Relaxed structures from a DFT study of Sn at the coincidence interface of Cu(111) with bcc Ta(110)

They can include metastable forms and reference structures, such as a clean host or a free molecule. Learned potentials proposed many of the starting structures, and made any amorphous part.

A periodic cell (Cu97SnTa40), relaxed in r2SCAN with the first 24 atoms held:
138
Lattice="7.5846 4.379 0 -2.5282 8.7579 0 0.9129 1.7468 23.9855" pbc="T T T"
Ta 0.338 3.872 20.048
Ta 3.619 4.77 20.002
Ta 6.896 5.652 20.015
Ta 4.634 7.392 20.05
Ta -0.975 8.268 20.037
Ta 0.043 10.903 19.997
Ta 3.338 11.817 20.033
Ta 1.357 6.507 20.109
Ta 2.33 9.189 20.098
Ta 5.619 10.016 20.083
Cu 1.108 2.26 22.237
Cu 2.27 4.449 22.222
Cu 5.094 4.63 22.236
Cu 1.385 11.192 22.22
Cu 3.554 6.615 22.31
Cu 6.22 6.824 22.319
Cu 0.084 9.008 22.298
Cu 5.026 13.202 22.303
Cu 4.904 8.844 22.408
Cu 3.815 10.988 22.425
Cu 6.289 11.154 22.401
Cu 7.389 9.021 22.455
Cu 1.112 6.769 22.619
Cu 2.482 8.844 22.604
Cu 2.809 2.076 0.331
Cu 0.252 2.03 0.402
Cu 4.066 4.232 0.392
Cu 6.59 4.221 0.381
Cu -0.972 8.657 0.369
Cu 2.806 10.797 0.408
Cu 5.352 10.823 0.449
Cu 1.524 4.194 0.492
Cu 2.803 6.364 0.544
Cu 5.311 6.405 0.493
Cu 1.529 8.637 0.5
Cu 4.074 8.583 0.503
Cu -1.029 4.229 0.585
Cu 0.246 6.448 0.6
Cu 1.556 1.321 2.45
Cu 0.27 3.478 2.539
Cu 2.822 3.493 2.485
Cu 5.345 3.49 2.462
Cu 4.063 5.659 2.536
Cu 6.608 5.674 2.48
Cu 2.767 7.855 2.547
Cu 4.053 10.048 2.508
Cu 1.533 10.077 2.5
Cu 5.34 12.259 2.472
Cu -1.027 5.676 2.6
Cu 1.516 5.66 2.58
Cu 5.297 7.847 2.573
Cu 0.247 7.891 2.566
Cu 0.293 0.561 4.519
Cu 1.564 2.764 4.538
Cu 4.084 2.758 4.549
Cu 5.341 4.936 4.53
Cu 4.07 11.48 4.529
Cu 0.245 4.926 4.628
Cu 2.796 4.94 4.591
Cu -1.023 7.121 4.63
Cu 1.492 7.114 4.625
Cu 4.012 7.12 4.594
Cu 6.586 7.123 4.564
Cu 0.263 9.33 4.587
Cu 2.773 9.296 4.583
Cu 5.287 9.289 4.636
Cu 0.327 2.036 6.535
Cu 4.078 12.889 6.52
Cu 2.826 2.02 6.619
Cu 1.529 4.215 6.643
Cu 4.069 4.209 6.601
Cu 5.269 6.415 6.558
Cu 2.802 10.718 6.604
Cu 0.234 6.368 6.714
Cu 2.747 6.384 6.689
Cu 1.507 8.544 6.672
Cu 4.009 8.548 6.719
Cu -0.997 8.56 6.668
Cu 6.567 8.568 6.681
Cu 5.3 10.718 6.702
Cu 2.79 3.508 8.649
Sn 6.598 5.63 8.625
Cu 2.769 12.098 8.606
Cu 0.304 3.522 8.728
Cu 3.998 5.681 8.708
Cu 1.533 9.95 8.675
Cu -0.932 10.055 8.681
Cu -0.991 5.639 8.81
Cu 1.514 5.652 8.816
Cu 0.258 7.81 8.783
Cu 5.303 7.903 8.791
Cu 4.019 9.97 8.829
Cu 5.323 12.114 8.762
Cu 2.767 7.799 8.87
Cu 1.442 11.421 10.585
Cu 5.294 4.722 10.675
Cu 1.6 2.79 10.803
Cu 0.135 9.332 10.76
Cu 0.281 4.817 10.922
Cu 2.922 5.003 10.868
Cu 6.684 6.994 10.853
Cu -1.058 7.151 10.882
Cu 5.396 9.345 10.94
Cu 3.91 11.351 10.932
Cu 5.271 13.601 10.875
Cu 1.42 7.007 10.995
Cu 4.233 7.164 10.959
Cu 2.612 9.187 10.998
Ta 0.943 1.726 13.136
Ta 5.301 5.316 13.125
Ta 1.797 11.384 13.092
Ta 1.929 4.348 13.165
Ta -0.285 6.132 13.199
Ta 2.951 6.967 13.206
Ta 6.272 7.936 13.191
Ta 0.757 8.732 13.17
Ta 3.993 9.597 13.207
Ta 5.011 12.225 13.175
Ta 3.621 4.788 15.416
Ta 6.908 5.681 15.428
Ta -0.931 8.294 15.447
Ta 0.089 10.917 15.397
Ta 3.361 11.807 15.436
Ta 0.337 3.924 15.462
Ta 1.345 6.545 15.494
Ta 4.616 7.419 15.476
Ta 2.354 9.175 15.484
Ta 5.633 10.05 15.484
Ta 0.962 1.716 17.726
Ta 1.972 4.348 17.742
Ta 5.251 5.222 17.727
Ta 1.708 11.351 17.727
Ta -0.305 6.09 17.806
Ta 2.972 6.98 17.793
Ta 6.263 7.846 17.773
Ta 0.704 8.721 17.779
Ta 3.982 9.607 17.799
Ta 5.003 12.228 17.755

A periodic cell (Cu97SnTa40), relaxed in r2SCAN with the first 24 atoms held:
138
Lattice="7.5846 4.379 0 -2.5282 8.7579 0 0.9129 1.7468 23.9855" pbc="T T T"
Ta 0.338 3.872 20.048
Ta 3.619 4.77 20.002
Ta 6.896 5.652 20.015
Ta 4.634 7.392 20.05
Ta -0.975 8.268 20.037
Ta 0.043 10.903 19.997
Ta 3.338 11.817 20.033
Ta 1.357 6.507 20.109
Ta 2.33 9.189 20.098
Ta 5.619 10.016 20.083
Cu 1.108 2.26 22.237
Cu 2.27 4.449 22.222
Cu 5.094 4.63 22.236
Cu 1.385 11.192 22.22
Cu 3.554 6.615 22.31
Cu 6.22 6.824 22.319
Cu 0.084 9.008 22.298
Cu 5.026 13.202 22.303
Cu 4.904 8.844 22.408
Cu 3.815 10.988 22.425
Cu 6.289 11.154 22.401
Cu 7.389 9.021 22.455
Cu 1.112 6.769 22.619
Cu 2.482 8.844 22.604
Cu 2.822 2.084 0.329
Cu 0.263 2.038 0.408
Cu 4.079 4.241 0.397
Cu 6.604 4.233 0.39
Cu -0.956 8.667 0.368
Cu 2.822 10.809 0.41
Cu 5.369 10.837 0.448
Cu 1.537 4.203 0.492
Cu 2.82 6.375 0.543
Cu 5.326 6.414 0.5
Cu 1.547 8.645 0.497
Cu 4.092 8.597 0.504
Cu -1.014 4.236 0.588
Cu 0.262 6.455 0.594
Cu 1.579 1.333 2.455
Cu 0.294 3.493 2.546
Cu 2.841 3.502 2.485
Cu 5.369 3.51 2.475
Cu 4.089 5.676 2.544
Cu 6.63 5.694 2.502
Cu 2.805 7.874 2.545
Cu 1.562 10.09 2.49
Cu 4.083 10.078 2.511
Cu 5.367 12.282 2.48
Cu -0.997 5.698 2.593
Cu 1.544 5.676 2.571
Cu 0.281 7.904 2.554
Cu 5.326 7.868 2.581
Cu 0.323 0.59 4.544
Cu 4.112 2.768 4.541
Cu 1.58 2.771 4.551
Cu 2.827 4.944 4.579
Cu 0.284 4.955 4.62
Cu 5.374 4.961 4.557
Cu 1.548 7.136 4.61
Cu 4.071 7.136 4.611
Cu -0.973 7.152 4.619
Cu 6.618 7.153 4.591
Cu 0.302 9.345 4.566
Cu 2.825 9.327 4.573
Cu 5.337 9.334 4.628
Cu 4.109 11.528 4.553
Cu 0.319 2.047 6.598
Cu 2.84 2.034 6.604
Cu 1.561 4.221 6.629
Cu 4.115 4.21 6.589
Cu 6.652 4.221 6.589
Cu 5.371 6.415 6.631
Cu 1.549 8.593 6.632
Cu 2.852 10.771 6.604
Cu 0.29 6.402 6.7
Cu 2.818 6.367 6.653
Cu -0.961 8.603 6.657
Cu 4.104 8.591 6.676
Cu 6.619 8.607 6.689
Cu 5.358 10.783 6.695
Cu 2.835 3.516 8.628
Cu 6.679 5.668 8.615
Cu 2.875 12.212 8.592
Cu 0.332 3.472 8.701
Cu 4.171 5.612 8.676
Cu -0.971 10.078 8.678
Cu 1.543 10.078 8.663
Cu 5.336 12.231 8.74
Cu 1.529 5.589 8.812
Cu -0.955 5.674 8.806
Cu 0.226 7.861 8.773
Cu 5.46 7.859 8.805
Cu 4.122 10.069 8.805
Sn 2.836 7.809 8.939
Cu 5.486 4.879 10.599
Cu 1.567 11.584 10.571
Cu 1.693 2.851 10.783
Cu 6.794 7.004 10.773
Cu 0.213 9.439 10.76
Cu 5.364 13.656 10.792
Cu 0.31 4.823 10.902
Cu 3.045 5.068 10.904
Cu -1.031 7.212 10.878
Cu 3.959 11.417 10.911
Cu 5.441 9.413 10.963
Cu 1.397 7.002 11.068
Cu 4.38 7.206 11.082
Cu 2.619 9.266 11.11
Ta 0.944 1.734 13.109
Ta 1.921 4.361 13.146
Ta 5.204 5.249 13.101
Ta 1.717 11.322 13.091
Ta -0.335 6.102 13.192
Ta 2.943 6.986 13.233
Ta 6.246 7.878 13.163
Ta 0.695 8.697 13.184
Ta 4.023 9.61 13.238
Ta 5.002 12.248 13.161
Ta 0.317 3.91 15.445
Ta 3.595 4.774 15.415
Ta 6.884 5.669 15.406
Ta 0.062 10.908 15.401
Ta 3.343 11.8 15.425
Ta 1.32 6.535 15.492
Ta 4.609 7.406 15.477
Ta -0.959 8.287 15.455
Ta 2.34 9.169 15.488
Ta 5.623 10.042 15.494
Ta 0.953 1.714 17.723
Ta 1.963 4.344 17.738
Ta 5.239 5.217 17.723
Ta 1.699 11.346 17.724
Ta -0.314 6.084 17.806
Ta 2.965 6.977 17.795
Ta 6.257 7.838 17.769
Ta 0.694 8.716 17.782
Ta 3.978 9.605 17.802
Ta 4.992 12.229 17.754

A slab (Cu98SnTa40), relaxed in r2SCAN with the first 24 atoms held:
139
Lattice="7.5846 4.379 0 -2.5282 8.7579 0 0 0 34.55" pbc="T T F"
Ta 2.571 2.145 13.294
Ta 0.338 3.872 13.345
Ta 3.619 4.77 13.299
Ta 6.896 5.652 13.312
Ta 4.634 7.392 13.348
Ta -0.975 8.268 13.334
Ta 3.338 11.817 13.331
Ta 1.357 6.507 13.406
Ta 2.33 9.189 13.396
Ta 5.619 10.016 13.38
Cu 1.108 2.26 15.534
Cu 3.913 2.434 15.518
Cu 2.27 4.449 15.52
Cu 5.094 4.63 15.534
Cu 7.554 4.444 15.601
Cu 3.554 6.615 15.607
Cu 6.22 6.824 15.617
Cu 0.084 9.008 15.596
Cu -1.296 6.775 15.698
Cu 4.904 8.844 15.705
Cu 3.815 10.988 15.722
Cu -0.196 4.642 15.753
Cu 1.112 6.769 15.916
Cu 2.482 8.844 15.901
Sn 6.889 5.65 4.266
Ta 6.262 7.809 6.45
Ta 4.991 12.246 6.449
Ta 1.015 1.729 6.476
Ta 4.224 2.545 6.496
Ta 1.971 4.372 6.497
Ta 5.181 5.189 6.478
Ta -0.325 6.084 6.479
Ta 2.955 6.985 6.506
Ta 0.713 8.689 6.505
Ta 3.994 9.591 6.48
Ta 2.594 2.142 8.72
Ta 0.309 3.912 8.717
Ta 3.6 4.776 8.721
Ta 6.89 5.65 8.688
Ta 1.319 6.525 8.739
Ta 4.609 7.415 8.726
Ta -0.941 8.26 8.724
Ta 2.349 9.15 8.737
Ta 5.627 10.027 8.713
Ta 3.359 11.765 8.713
Ta 0.957 1.705 11.022
Ta 4.235 2.578 11.036
Ta 1.959 4.343 11.039
Ta 5.24 5.213 11.025
Ta -0.318 6.074 11.085
Ta 2.966 6.975 11.078
Ta 6.254 7.831 11.064
Ta 0.701 8.703 11.076
Ta 3.988 9.599 11.077
Ta 5.001 12.222 11.054
Cu 3.725 3.844 17.624
Cu -0.076 1.615 17.683
Cu 2.477 1.67 17.66
Cu 1.169 3.799 17.704
Cu 6.255 3.813 17.702
Cu 4.982 6.001 17.691
Cu -1.31 8.218 17.736
Cu 2.443 5.965 17.789
Cu 3.728 8.139 17.841
Cu 6.231 8.173 17.793
Cu 2.458 10.407 17.787
Cu 5.001 10.359 17.796
Cu -0.106 5.995 17.875
Cu 1.171 8.217 17.881
Cu 1.206 0.914 19.778
Cu -0.061 3.08 19.809
Cu 2.473 3.103 19.763
Cu 4.987 3.108 19.794
Cu 3.735 5.273 19.797
Cu 6.262 5.281 19.782
Cu 1.183 9.68 19.844
Cu 3.709 9.65 19.847
Cu 4.983 11.851 19.806
Cu -1.353 5.257 19.877
Cu 1.191 5.26 19.851
Cu 2.447 7.449 19.873
Cu 4.989 7.444 19.852
Cu -0.092 7.468 19.877
Cu 1.206 2.369 21.862
Cu 3.725 2.378 21.875
Cu -0.074 4.544 21.907
Cu 2.466 4.552 21.879
Cu 4.995 4.56 21.869
Cu 7.521 4.559 21.863
Cu -1.351 6.739 21.909
Cu 1.182 6.734 21.918
Cu 3.72 6.733 21.903
Cu 6.258 6.739 21.887
Cu -0.077 8.939 21.896
Cu 2.446 8.931 21.907
Cu 4.972 8.922 21.913
Cu 3.717 11.126 21.881
Cu -0.063 1.63 23.941
Cu 2.461 1.635 23.948
Cu 3.727 3.823 23.946
Cu 6.254 3.822 23.942
Cu 1.198 3.817 23.95
Cu -0.08 6.004 23.969
Cu 2.455 6.003 23.962
Cu 4.989 6.006 23.954
Cu -1.338 8.199 23.956
Cu 1.186 8.196 23.967
Cu 3.713 8.192 23.967
Cu 6.246 8.193 23.963
Cu 2.455 10.39 23.954
Cu 4.976 10.385 23.963
Cu 1.193 0.904 26.009
Cu -0.071 3.091 26.011
Cu 2.459 3.094 26.009
Cu 4.986 3.094 26.008
Cu -1.343 5.279 26.022
Cu 1.188 5.279 26.018
Cu 3.721 5.282 26.014
Cu 6.252 5.282 26.007
Cu -0.078 7.47 26.022
Cu 2.45 7.468 26.022
Cu 4.981 7.469 26.019
Cu 1.19 9.662 26.015
Cu 3.714 9.659 26.019
Cu 4.981 11.85 26.013
Cu 1.192 2.366 28.051
Cu 3.719 2.366 28.053
Cu -0.076 4.553 28.059
Cu 2.455 4.554 28.055
Cu 4.984 4.555 28.051
Cu 7.512 4.556 28.052
Cu -1.34 6.744 28.062
Cu 1.187 6.743 28.064
Cu 3.717 6.743 28.061
Cu 6.247 6.744 28.054
Cu -0.074 8.934 28.058
Cu 2.452 8.933 28.062
Cu 4.979 8.932 28.062
Cu 3.717 11.124 28.056

A slab (Cu97SnTa40), relaxed in r2SCAN with the first 24 atoms held:
138
Lattice="7.5846 4.379 0 -2.5282 8.7579 0 0 0 34.55" pbc="T T F"
Ta 2.571 2.145 13.294
Ta 0.338 3.872 13.345
Ta 3.619 4.77 13.299
Ta 6.896 5.652 13.312
Ta 4.634 7.392 13.348
Ta -0.975 8.268 13.334
Ta 3.338 11.817 13.331
Ta 1.357 6.507 13.406
Ta 2.33 9.189 13.396
Ta 5.619 10.016 13.38
Cu 1.108 2.26 15.534
Cu 3.913 2.434 15.518
Cu 2.27 4.449 15.52
Cu 5.094 4.63 15.534
Cu 7.554 4.444 15.601
Cu 3.554 6.615 15.607
Cu 6.22 6.824 15.617
Cu 0.084 9.008 15.596
Cu -1.296 6.775 15.698
Cu 4.904 8.844 15.705
Cu 3.815 10.988 15.722
Cu -0.196 4.642 15.753
Cu 1.112 6.769 15.916
Cu 2.482 8.844 15.901
Ta 0.951 1.71 6.493
Ta 4.236 2.574 6.497
Ta 1.959 4.34 6.497
Ta 5.246 5.205 6.494
Ta -0.319 6.084 6.508
Ta 2.973 6.964 6.508
Ta 6.255 7.836 6.501
Ta 0.695 8.707 6.507
Ta 3.989 9.587 6.509
Ta 5 12.215 6.5
Ta 2.593 2.143 8.71
Ta 0.313 3.899 8.724
Ta 3.602 4.773 8.711
Ta 6.891 5.648 8.711
Ta 1.327 6.524 8.743
Ta 4.612 7.401 8.733
Ta -0.944 8.271 8.731
Ta 2.342 9.148 8.742
Ta 5.627 10.025 8.743
Ta 3.355 11.775 8.721
Ta 0.956 1.705 11.029
Ta 4.231 2.578 11.036
Ta 1.962 4.342 11.039
Ta 5.241 5.212 11.032
Ta -0.312 6.075 11.094
Ta 2.967 6.973 11.076
Ta 6.252 7.835 11.063
Ta 0.702 8.703 11.075
Ta 3.982 9.597 11.085
Ta 5.002 12.216 11.054
Cu 3.724 3.843 17.624
Cu -0.076 1.613 17.683
Cu 2.476 1.668 17.663
Cu 1.171 3.797 17.704
Cu 6.255 3.812 17.701
Cu 4.981 5.999 17.692
Cu -1.309 8.219 17.737
Cu 2.443 5.963 17.789
Cu 3.727 8.138 17.841
Cu 6.231 8.172 17.792
Cu 2.456 10.407 17.788
Cu 5.001 10.359 17.796
Cu -0.105 5.995 17.875
Cu 1.171 8.216 17.881
Cu 1.205 0.914 19.782
Cu -0.061 3.079 19.807
Cu 2.473 3.102 19.767
Cu 4.986 3.108 19.795
Cu 1.192 5.259 19.849
Cu 3.735 5.271 19.798
Cu 6.262 5.279 19.781
Cu 4.988 7.443 19.849
Cu 1.181 9.678 19.844
Cu 3.708 9.65 19.845
Cu 4.983 11.852 19.805
Cu -1.354 5.257 19.874
Cu 2.445 7.446 19.873
Cu -0.092 7.467 19.876
Cu 1.204 2.369 21.864
Cu 3.725 2.374 21.878
Cu -0.076 4.544 21.904
Cu 2.465 4.551 21.88
Cu 4.994 4.559 21.873
Cu 7.519 4.558 21.866
Cu -1.353 6.737 21.907
Cu 1.178 6.732 21.92
Cu 3.718 6.731 21.902
Cu 6.256 6.738 21.883
Cu -0.079 8.936 21.896
Cu 2.445 8.927 21.904
Cu 4.97 8.921 21.909
Cu 3.715 11.125 21.879
Cu -0.068 1.635 23.94
Cu 2.457 1.636 23.946
Cu 1.193 3.823 23.947
Cu 3.725 3.826 23.946
Cu 6.252 3.825 23.942
Cu -0.087 6.005 23.975
Cu 2.452 6.007 23.96
Cu 4.987 6.013 23.957
Cu -1.342 8.2 23.956
Cu 1.184 8.198 23.966
Cu 3.713 8.194 23.963
Cu 6.243 8.197 23.96
Cu 2.457 10.389 23.954
Cu 4.974 10.386 23.96
Cu 1.188 0.903 26.001
Cu -0.077 3.092 26.01
Cu 2.453 3.094 25.998
Cu 4.985 3.088 26.003
Cu -1.355 5.271 26.038
Cu 1.184 5.28 26.017
Cu 3.719 5.285 26.008
Cu 6.247 5.283 26.005
Cu -0.081 7.47 26.021
Cu 2.454 7.472 26.017
Cu 4.979 7.481 26.031
Cu 1.191 9.663 26.009
Cu 3.726 9.651 26.03
Cu 4.98 11.843 26.011
Cu 1.2 2.358 28.043
Cu 3.707 2.37 28.043
Cu 2.457 4.545 28.046
Cu 4.977 4.55 28.041
Cu 7.513 4.561 28.042
Cu -0.082 8.939 28.05
Cu -0.034 4.546 28.074
Cu 1.183 6.739 28.052
Cu 3.692 6.704 28.071
Cu 6.266 6.707 28.068
Cu -1.324 6.781 28.075
Cu 2.402 8.933 28.07
Cu 3.693 11.161 28.067
Sn 4.975 8.932 28.677
